Relaxed point defects in TiFeGe (Pnma)

Each is one defect in a periodic cell, named by the atoms that it adds and removes. Nearby atoms may have rearranged, and its site needn't be the most stable one. Unless it was free, the lattice is the bulk crystal's, which may come from another functional.

One interstitial O atom (Fe8Ge8OTi8, net moment 16.6 μB), relaxed in r2SCAN with the lattice free:
25
Lattice="0.0011 -7.0908 0.0008 -6.4736 -3.5464 0.0559 0.0598 -3.5463 -7.6625" pbc="T T T"
Fe -4.007 -11.46 -7.158
Fe -4.007 -7.961 -7.158
Ge -1.613 -7.995 -6.482
Ge -1.613 -4.335 -6.483
Ti -6.117 -13.256 -6.269
Ti -6.122 -9.711 -6.242
Ti -2.955 -9.71 -5.116
Ti -2.881 -6.165 -5.109
Ge -4.788 -11.493 -4.802
Ge -4.789 -7.928 -4.802
Fe -0.733 -7.907 -4.218
Fe -0.734 -4.421 -4.218
Fe -5.591 -9.71 -3.306
Fe -5.594 -6.165 -3.331
Ge -1.615 -2.619 -2.898
Ge -1.607 -6.164 -2.776
Ti -3.475 -7.991 -2.474
Ti -3.476 -4.338 -2.474
Ti -0.277 -4.394 -1.284
Ti -0.277 -0.842 -1.284
Ge -4.589 -6.165 -1.07
Ge -4.835 -9.71 -0.944
O -0.374 -2.618 -0.457
Fe -2.254 -6.164 -0.413
Fe -2.414 -2.619 -0.413
